Relaxed structures from a DFT study of O on As's site at the As core of the 90° Shockley partial in GaAs (F-43m)

They can include metastable forms and reference structures, such as a clean host or a free molecule. Learned potentials proposed many of the starting structures, and made any amorphous part.

The defect in the dipole's cell (As287Ga288O, charge -1), relaxed in r2SCAN:
576
Lattice="19.6274 -19.6999 0.0151 21.968 19.6999 -0.0305 0 0 16.0337" pbc="T T T"
As 10.973 -10.272 0.01
As 24.881 -10.232 0.002
Ga 20.279 -9.453 0.003
As 20.329 -6.991 0.009
As 27.215 -6.982 0.012
Ga 22.648 -6.156 0.009
Ga 29.519 -6.199 0.03
Ga 8.603 -6.119 0.008
As 8.512 -3.661 0.008
As 15.841 -3.697 -0.003
As 22.777 -3.697 0.014
Ga 18.202 -2.88 0.007
Ga 25.097 -2.856 0.01
As 18.54 -0.434 0.009
As 25.393 -0.405 0.009
Ga 20.861 0.415 -0.002
As 21.133 2.866 0.007
As 28.088 2.874 0.027
As 14.355 2.998 -0.006
Ga 16.639 3.744 0.005
Ga 23.461 3.705 0.012
As 30.559 6.125 0.034
As 16.709 6.18 0.006
As 23.576 6.161 0.004
Ga 32.911 6.932 -0.013
Ga 19.002 6.988 0
Ga 25.902 6.986 0.011
As 12.137 9.429 -0.014
As 19.026 9.436 -0.006
As 25.945 9.445 -0.005
Ga 14.435 10.218 0.016
Ga 21.325 10.259 -0.012
Ga 28.271 10.267 0.002
As 28.251 12.73 -0.017
Ga 23.591 13.541 -0.025
As 29.583 -3.754 0.053
As 3.446 -0.415 0.06
Ga 7.909 0.4 0.051
Ga 30.474 3.649 0.085
As 14.422 12.659 0.052
Ga 31.877 -3.01 0.182
Ga 13.892 0.613 0.274
As 32.308 -0.617 0.564
Ga 11.645 0.608 1.304
As 34.655 -0.624 1.568
As 12.251 -3.575 1.849
Ga 12.187 -6.06 1.937
Ga 39.251 0.417 1.912
As 10.964 2.932 1.894
Ga 34.125 3.473 1.92
Ga 8.698 7.016 1.947
As 21.948 19.266 1.949
As 16.95 -16.836 1.962
Ga 19.26 -16.002 1.985
As 19.154 -13.549 1.997
As 26.04 -13.504 1.987
Ga 14.45 -12.785 1.99
Ga 21.462 -12.724 2.001
As 14.461 -10.294 1.995
As 21.436 -10.268 2.005
As 28.307 -10.253 1.993
Ga 16.796 -9.456 2.006
Ga 30.618 -9.505 2.007
Ga 9.818 -9.397 2.019
Ga 23.739 -9.434 2.009
As 30.615 -7.081 2.018
As 16.845 -6.983 2.017
As 23.776 -6.982 2.013
As 9.835 -6.903 2.008
Ga 19.183 -6.165 2.015
Ga 26.082 -6.169 2.013
As 5.035 -3.666 2.012
As 19.315 -3.703 2.026
As 26.172 -3.714 2.018
Ga 35.095 -3.02 1.96
Ga 21.653 -2.865 2.019
Ga 28.473 -2.915 2.036
Ga 14.696 -2.818 1.982
As 28.714 -0.458 1.997
As 21.936 -0.412 2.027
Ga 4.646 0.423 2.05
Ga 17.508 0.4 2.043
Ga 24.268 0.436 2.008
As 4.23 2.871 1.988
As 17.712 2.859 2.011
As 24.601 2.881 2.024
Ga 20.014 3.691 2.016
Ga 26.962 3.699 2.044
Ga 6.485 3.755 1.955
Ga 13.206 3.821 1.971
As 34.089 6.006 1.953
As 20.125 6.147 2.005
As 13.265 6.242 2.002
As 27.064 6.162 2.022
Ga 15.572 6.982 2.008
Ga 22.433 6.983 2.01
Ga 29.414 6.962 2.044
As 15.584 9.419 2.015
As 22.475 9.44 1.997
As 29.456 9.445 2.011
Ga 17.873 10.243 1.997
Ga 24.787 10.274 1.999
As 17.842 12.691 1.982
As 24.768 12.733 1.984
Ga 20.131 13.511 1.98
Ga 27.085 13.574 1.99
As 20.039 15.96 1.968
Ga 22.306 16.814 1.961
Ga 32.902 -6.302 2.099
Ga 7.355 -2.791 2.055
As 15.215 -0.405 2.066
As 31.658 2.75 2.09
As 32.859 -3.877 2.199
As 7.032 -0.337 2.195
Ga 30.989 0.364 2.374
As 11.756 -0.363 3.635
Ga 35.72 0.393 3.747
Ga 11.201 -2.755 3.911
As 38.096 -0.445 3.864
As 35.401 2.83 3.932
Ga 37.737 3.677 3.94
Ga 9.85 3.804 3.924
As 9.84 6.236 3.944
Ga 18.863 16.806 3.944
As 20.42 -16.829 3.994
Ga 22.715 -16 4.008
As 15.665 -13.563 3.994
As 22.608 -13.549 4.008
Ga 17.988 -12.734 4.002
Ga 24.901 -12.723 4.006
As 10.986 -10.289 4.007
As 17.97 -10.273 4.007
As 24.864 -10.276 4.011
Ga 27.16 -9.475 4.004
Ga 13.307 -9.409 3.993
Ga 20.289 -9.449 4.011
As 20.335 -6.991 4.016
As 27.164 -7.042 4.017
As 13.332 -6.915 3.977
Ga 29.473 -6.328 4.019
Ga 22.649 -6.156 4.018
Ga 15.69 -6.123 4.02
Ga 8.682 -6.005 4.021
As 29.465 -3.914 4.017
As 36.242 -3.763 3.979
As 15.79 -3.654 4.035
As 22.772 -3.701 4.022
As 8.708 -3.495 4.025
Ga 3.797 -2.874 4.004
Ga 18.175 -2.86 4.032
Ga 25.086 -2.872 4.023
As 3.439 -0.421 4
As 25.342 -0.418 4.023
Ga 1.117 0.418 3.964
Ga 27.644 0.405 3.98
As 28.133 2.834 4.044
As 14.278 2.868 3.961
As 21.14 2.869 4.026
As 7.565 3 3.987
Ga 16.575 3.674 4.007
Ga 23.466 3.708 4.028
As 16.678 6.129 4.01
As 23.585 6.168 4.016
Ga 32.94 6.907 3.976
Ga 12.132 7.018 4.007
Ga 18.977 6.955 4.006
Ga 25.913 7.002 4.02
As 12.129 9.444 4.015
As 19.013 9.407 3.995
As 25.966 9.469 4.005
Ga 14.443 10.188 4.028
Ga 21.311 10.243 3.999
Ga 28.298 10.313 4.005
As 21.284 12.696 3.985
As 28.31 12.794 3.992
Ga 16.695 13.485 3.99
Ga 23.581 13.532 3.983
As 23.474 15.986 3.968
As 18.519 -0.414 4.099
Ga 14.057 0.392 4.054
Ga 20.862 0.416 4.067
Ga 30.563 3.598 4.108
As 30.587 6.089 4.054
As 14.434 12.614 4.057
Ga 31.684 -3.05 4.205
Ga 8.065 0.61 4.285
As 31.161 -0.646 4.703
Ga 10.305 0.598 5.326
As 28.899 -0.607 5.817
As 34.817 -0.482 5.806
Ga 39.257 0.413 5.893
As 10.932 2.925 5.906
As 21.98 19.28 5.938
As 16.942 -16.835 5.988
Ga 19.255 -16.007 6.003
As 19.152 -13.55 6.012
As 26.035 -13.503 6.026
Ga 14.506 -12.721 6.004
Ga 21.46 -12.729 6.016
As 14.488 -10.25 5.997
As 21.432 -10.272 6.019
As 28.308 -10.256 6.009
Ga 30.61 -9.477 6.036
Ga 9.827 -9.415 6.018
Ga 16.82 -9.435 6.012
Ga 23.734 -9.442 6.015
As 16.866 -6.974 6.012
As 23.767 -6.991 6.024
As 30.611 -7.048 6.046
As 9.838 -6.917 6.019
Ga 19.202 -6.158 6.022
Ga 26.073 -6.193 6.026
Ga 12.185 -6.065 6.003
As 5.006 -3.692 6.004
As 19.338 -3.702 6.025
As 26.15 -3.747 6.034
As 12.239 -3.575 6.003
Ga 28.451 -3.011 6.01
Ga 21.677 -2.866 6.037
Ga 35.097 -2.945 5.969
Ga 7.313 -2.809 6.007
Ga 4.454 0.413 6.047
As 4.216 2.876 6.006
As 17.686 2.86 6.023
As 24.618 2.883 6.032
Ga 13.223 3.714 5.975
Ga 20.001 3.686 6.023
Ga 26.974 3.698 6.023
Ga 34.23 3.667 5.999
Ga 6.484 3.756 6.016
As 20.114 6.147 6.017
As 34.153 6.132 5.987
As 13.249 6.164 5.998
As 27.074 6.162 6.021
Ga 15.552 6.948 6.015
Ga 8.701 7.005 5.967
Ga 22.424 6.977 6.015
Ga 29.42 6.974 6.033
As 15.58 9.386 6.026
As 22.467 9.434 6.006
As 29.457 9.451 6.009
Ga 17.872 10.213 5.998
Ga 24.779 10.266 6.004
As 17.851 12.657 5.978
As 24.754 12.723 5.991
Ga 20.127 13.521 5.981
Ga 27.069 13.555 5.987
As 20.025 15.977 5.952
Ga 22.3 16.823 5.964
Ga 32.913 -6.301 6.068
As 32.89 -3.873 6.122
Ga 14.652 -2.79 6.063
As 6.742 -0.399 6.091
As 22.01 -0.418 6.054
Ga 17.328 0.412 6.095
Ga 24.337 0.435 6.06
As 31.902 2.811 6.113
As 14.933 -0.337 6.208
Ga 32.592 0.426 6.345
As 10.199 -0.389 7.636
Ga 35.959 0.378 7.791
As 36.27 -3.818 7.935
Ga 10.823 -2.779 7.909
As 38.245 -0.452 7.925
Ga 9.865 3.775 7.927
As 20.405 -16.833 8.019
Ga 22.701 -16.002 8.022
As 15.672 -13.552 8.016
As 22.612 -13.543 8.023
Ga 17.992 -12.724 8.021
Ga 24.896 -12.677 8.019
As 10.989 -10.277 8.031
As 17.973 -10.261 8.023
As 24.879 -10.232 8.023
Ga 13.32 -9.434 8.01
Ga 20.294 -9.439 8.026
Ga 27.184 -9.426 8.014
As 13.365 -6.957 7.988
As 20.343 -6.978 8.032
As 27.216 -6.978 8.031
Ga 15.715 -6.15 8.02
Ga 29.521 -6.185 8.049
Ga 8.604 -6.122 8.022
Ga 22.664 -6.147 8.036
As 8.512 -3.663 8.025
As 15.848 -3.692 8.019
As 22.804 -3.687 8.044
Ga 3.811 -2.861 8.019
Ga 18.211 -2.874 8.034
As 18.555 -0.429 8.038
As 25.577 -0.416 7.997
Ga 1.071 0.408 8.036
Ga 20.885 0.415 8.04
Ga 27.993 0.418 8.015
As 35.429 2.802 7.992
As 7.622 2.882 7.996
As 21.138 2.868 8.028
As 28.191 2.865 8.003
As 14.352 2.999 8.013
Ga 16.634 3.749 8.026
Ga 23.467 3.704 8.029
Ga 37.737 3.686 7.989
As 30.599 6.11 8.026
As 9.834 6.211 7.967
As 16.704 6.184 8.027
As 23.578 6.16 8.021
Ga 32.948 6.924 8.01
Ga 12.131 6.991 8
Ga 18.996 6.995 8.02
Ga 25.906 6.981 8.02
As 12.129 9.424 8.016
As 19.019 9.443 8.017
As 25.946 9.441 8.009
Ga 14.437 10.188 8.028
Ga 21.317 10.266 8.006
Ga 28.272 10.269 8.011
As 14.428 12.617 8.049
As 21.283 12.718 7.994
As 28.25 12.731 7.997
Ga 16.707 13.449 7.977
Ga 23.583 13.549 7.994
As 23.477 16.002 7.979
Ga 18.877 16.788 7.957
As 29.585 -3.73 8.05
Ga 25.134 -2.855 8.051
As 3.427 -0.413 8.089
Ga 7.906 0.399 8.069
Ga 30.589 3.628 8.07
Ga 31.906 -3.032 8.178
Ga 13.886 0.614 8.293
As 32.513 -0.654 8.569
Ga 11.641 0.608 9.322
As 34.768 -0.641 9.662
As 12.25 -3.575 9.866
Ga 35.162 -3.045 9.939
As 10.963 2.932 9.913
As 16.936 -16.857 10.024
Ga 19.245 -16.009 10.029
As 19.151 -13.553 10.025
As 26.042 -13.496 10.007
Ga 14.458 -12.78 10.027
Ga 21.461 -12.722 10.028
As 14.468 -10.289 10.022
As 21.445 -10.263 10.028
As 28.31 -10.239 10.016
Ga 16.801 -9.451 10.03
Ga 30.613 -9.473 10.033
Ga 9.822 -9.398 10.033
Ga 23.75 -9.422 10.033
As 16.853 -6.978 10.039
As 23.801 -6.967 10.038
As 30.617 -7.041 10.05
As 9.836 -6.904 10.023
Ga 19.193 -6.159 10.038
Ga 12.188 -6.059 9.955
Ga 26.112 -6.142 10.041
As 5.031 -3.667 10.028
As 19.335 -3.697 10.048
Ga 21.68 -2.856 10.046
Ga 14.695 -2.816 10
As 22.03 -0.409 10.04
Ga 24.412 0.421 10.022
Ga 39.177 0.38 10.026
As 4.232 2.874 10.007
As 17.712 2.864 10.028
As 24.634 2.876 10.021
Ga 34.126 3.485 10.039
Ga 20.013 3.697 10.031
Ga 26.995 3.678 10.024
Ga 6.486 3.76 9.974
Ga 13.205 3.822 9.99
As 34.105 6.015 10.01
As 27.081 6.148 10.016
As 13.265 6.243 10.023
As 20.123 6.153 10.022
Ga 8.7 7.027 9.968
Ga 15.571 6.987 10.032
Ga 22.431 6.987 10.022
Ga 29.425 6.963 10.03
As 15.581 9.423 10.042
As 22.472 9.443 10.011
As 29.459 9.445 10.012
Ga 17.867 10.253 10.023
Ga 24.786 10.275 10.01
As 17.831 12.702 10.018
As 24.765 12.734 9.998
Ga 20.119 13.525 9.998
Ga 27.083 13.573 10.004
As 20.015 15.972 9.977
Ga 22.286 16.818 9.981
As 21.908 19.266 9.999
Ga 32.925 -6.331 10.09
As 26.242 -3.685 10.055
Ga 28.56 -2.876 10.079
Ga 7.352 -2.792 10.071
As 15.213 -0.404 10.082
As 28.966 -0.435 10.098
Ga 4.643 0.424 10.071
Ga 17.503 0.405 10.059
As 31.684 2.8 10.118
As 32.937 -3.924 10.16
As 7.029 -0.338 10.213
Ga 31.293 0.381 10.392
As 11.756 -0.364 11.651
Ga 11.199 -2.755 11.926
As 37.9 -0.465 11.939
Ga 9.853 3.81 11.941
As 20.435 -16.832 12.018
Ga 22.725 -15.99 12.028
As 15.619 -13.642 12.026
As 22.622 -13.536 12.028
Ga 17.951 -12.775 12.026
Ga 24.915 -12.696 12.026
As 10.981 -10.278 12.031
As 17.956 -10.301 12.028
As 24.894 -10.241 12.032
Ga 20.281 -9.46 12.03
Ga 13.304 -9.408 12.015
Ga 27.194 -9.414 12.027
As 20.343 -6.996 12.034
As 27.234 -6.964 12.043
As 13.331 -6.914 11.996
Ga 15.688 -6.123 12.038
Ga 22.662 -6.149 12.038
Ga 8.68 -6.005 12.034
As 15.79 -3.654 12.05
As 22.81 -3.691 12.044
As 36.253 -3.723 12.019
As 8.707 -3.496 12.039
Ga 3.79 -2.877 12.02
Ga 18.175 -2.858 12.042
As 3.438 -0.423 12.02
Ga 1.114 0.409 11.99
As 14.28 2.868 11.977
As 21.149 2.869 12.029
As 7.57 3.004 12.002
Ga 37.654 3.564 12.002
Ga 16.576 3.679 12.024
Ga 23.479 3.704 12.026
As 16.678 6.135 12.031
As 9.844 6.244 11.961
As 23.591 6.166 12.02
Ga 32.929 6.924 12.003
Ga 12.134 7.031 12.024
Ga 18.977 6.961 12.025
Ga 25.919 6.994 12.018
As 19.011 9.413 12.017
As 12.134 9.46 12.031
As 25.968 9.463 12.01
Ga 21.31 10.247 12.014
Ga 28.3 10.307 12.013
As 21.279 12.699 11.999
As 28.31 12.79 12.003
Ga 16.683 13.52 12.029
Ga 23.577 13.531 11.998
As 23.466 15.982 11.982
Ga 18.876 16.85 11.969
Ga 29.542 -6.168 12.058
As 29.644 -3.716 12.079
Ga 25.138 -2.851 12.056
As 18.53 -0.413 12.1
As 25.49 -0.405 12.063
Ga 14.055 0.392 12.068
Ga 20.88 0.415 12.052
Ga 27.847 0.429 12.094
As 35.285 2.631 12.069
As 28.124 2.875 12.06
Ga 30.505 3.662 12.107
As 30.573 6.133 12.056
Ga 14.445 10.208 12.056
As 14.432 12.637 12.087
Ga 31.946 -2.912 12.156
Ga 35.092 0.094 12.217
As 32.506 -0.515 12.334
Ga 8.07 0.613 12.299
Ga 10.309 0.602 13.341
Ga 39.218 0.349 13.862
As 10.935 2.928 13.921
As 16.951 -16.886 14.004
Ga 19.252 -16.018 14.015
As 19.147 -13.562 14.027
As 26.049 -13.488 14.041
Ga 14.451 -12.776 14.021
Ga 21.458 -12.726 14.031
As 14.464 -10.29 14.013
As 21.44 -10.266 14.035
As 28.332 -10.225 14.025
Ga 16.798 -9.461 14.026
Ga 9.818 -9.403 14.035
Ga 23.746 -9.422 14.031
Ga 30.634 -9.425 14.046
As 16.855 -6.993 14.025
As 23.796 -6.966 14.041
As 9.834 -6.909 14.035
Ga 19.191 -6.169 14.033
Ga 12.182 -6.063 14.019
Ga 26.108 -6.138 14.044
As 5.008 -3.698 14.016
As 19.33 -3.711 14.032
As 12.237 -3.573 14.018
Ga 21.669 -2.87 14.037
Ga 7.314 -2.811 14.021
Ga 35.224 -2.741 14.035
O 35.3 -0.79 14.016
As 21.995 -0.421 14.043
Ga 24.315 0.436 14.032
As 4.233 2.881 14.019
As 17.692 2.858 14.034
As 24.604 2.885 14.041
Ga 34.082 3.58 14.014
Ga 13.227 3.715 13.99
Ga 20.008 3.683 14.03
Ga 26.95 3.718 14.05
Ga 6.497 3.768 14.03
As 20.12 6.143 14.028
As 34.083 6.071 14.015
As 13.254 6.167 14.01
As 27.062 6.176 14.036
Ga 8.715 7.029 13.981
Ga 15.554 6.958 14.036
Ga 22.431 6.974 14.025
As 22.471 9.431 14.017
As 29.451 9.458 14.028
Ga 17.87 10.225 14.02
Ga 24.784 10.259 14.015
As 17.846 12.672 14.005
As 24.757 12.717 14.003
Ga 20.128 13.52 14
Ga 27.071 13.549 14.001
As 20.024 15.967 13.971
Ga 22.298 16.816 13.984
As 21.967 19.269 13.955
As 30.661 -6.981 14.063
Ga 32.964 -6.189 14.102
As 26.241 -3.682 14.06
Ga 28.56 -2.86 14.076
Ga 14.65 -2.789 14.075
As 6.752 -0.4 14.103
As 28.991 -0.425 14.124
Ga 4.469 0.416 14.056
Ga 17.33 0.411 14.096
As 31.673 2.816 14.139
Ga 29.406 6.983 14.052
As 15.579 9.4 14.051
As 32.997 -3.733 14.173
As 14.935 -0.338 14.218
Ga 31.417 0.362 14.315
Ga 35.855 0.139 15.62
As 10.202 -0.388 15.65
Ga 10.824 -2.777 15.924
As 38.216 -0.479 15.919
As 35.371 2.641 15.9
Ga 9.869 3.778 15.941
As 20.422 -16.836 16.021
Ga 22.712 -16 16.031
As 15.637 -13.608 16.019
As 22.616 -13.542 16.033
Ga 17.963 -12.755 16.029
Ga 24.899 -12.676 16.031
As 17.955 -10.286 16.034
Ga 13.309 -9.441 16.019
Ga 27.185 -9.427 16.027
As 13.359 -6.962 16
Ga 15.708 -6.156 16.031
As 36.275 -3.771 16.002
Ga 3.819 -2.864 16.032
Ga 1.099 0.406 16.023
Ga 27.723 0.435 16.011
As 7.626 2.884 16.011
Ga 37.68 3.613 15.957
As 9.839 6.215 15.979
Ga 12.137 6.994 16.009
As 21.291 12.71 16.008
Ga 16.701 13.481 15.998
As 23.487 15.995 15.991
Ga 18.905 16.777 15.994
